Relaxed structures: Fm-3m HoAs(100) on P-4m2 AlInP2(001) [zincblende (100)]

2 cells of HoAs(100) on 2 of AlInP2(001), with [010] along [110]; the film is strained by −1.9% and −1.9% in the plane and +0.7% along its normal. The learned potential PET-MAD placed the film on the substrate, for up to three pairs of terminations. DFT then relaxed up to 6 Å on each side of the interface, with the rest of the substrate held and the rest of the film rigid, and the same atoms of each slab alone.

The interface (8 Al, 8 As, 8 Ho, 8 In and 16 P atoms), relaxed in r2SCAN+rVV10:
48
Lattice="3.9996 3.9996 0 -3.9996 3.9996 0 0 0 46.08" pbc="T T F"
In -0.004 0.006 7.12
P -0.002 2.36 7.422
P -0.002 5.654 7.421
Al 1.999 2.001 8.782
Al 1.997 5.999 8.78
P -2.015 4.001 10.1
P 2.019 3.999 10.101
In 0 0 11.645
In 0 4 11.645
P 0 2 13.195
P 0 5.999 13.195
Al -2 2 14.489
Al 2 2 14.489
P -2 4 15.783
P 2 4 15.783
In 0 0 17.333
In 0 4 17.333
P 0 2 18.883
P 0 5.999 18.883
Al -2 2 20.177
Al 2 2 20.177
P -2 4 21.471
P 2 4 21.471
In 0 0 23.038
In 0 3.999 23.005
P 0 2.026 24.572
P 0 5.971 24.572
Al -2 2 25.883
Al 2 2.001 25.883
P -2.343 4.001 27.207
P 2.344 4.001 27.207
In 0 4 27.827
As 0 2.082 30.094
As 0 5.919 30.094
Ho -2.089 4.001 30.165
Ho 2.09 4.001 30.164
Ho 0.001 2.024 33.016
As -2.03 4.001 33.04
As 2.031 4.001 33.04
Ho 0.001 5.978 33.016
As 0 2.001 35.896
Ho -1.999 4.001 35.927
Ho 2.001 4.001 35.927
As 0 6.001 35.896
Ho 0 2.004 38.74
Ho 0 6.003 38.74
As -1.998 4.003 38.896
As 2.001 4.003 38.896

The strained slab of Fm-3m HoAs(100) alone (8 As and 8 Ho atoms), relaxed in r2SCAN+rVV10:
16
Lattice="3.9996 3.9996 0 -3.9996 3.9996 0 0 0 22.4" pbc="T T F"
As 0.003 2.005 6.807
As 0.003 6.004 6.807
Ho -1.997 4.005 6.979
Ho 2.003 4.005 6.979
Ho 0.004 2.003 9.75
Ho 0.004 6.003 9.75
As -1.996 4.003 9.791
As 2.003 4.003 9.791
As 0.004 2.001 12.644
As 0.004 6.001 12.644
Ho -1.995 4 12.675
Ho 2.005 4 12.675
Ho 0.004 2.004 15.489
Ho 0.004 6.003 15.489
As -1.994 4.002 15.644
As 2.005 4.003 15.644
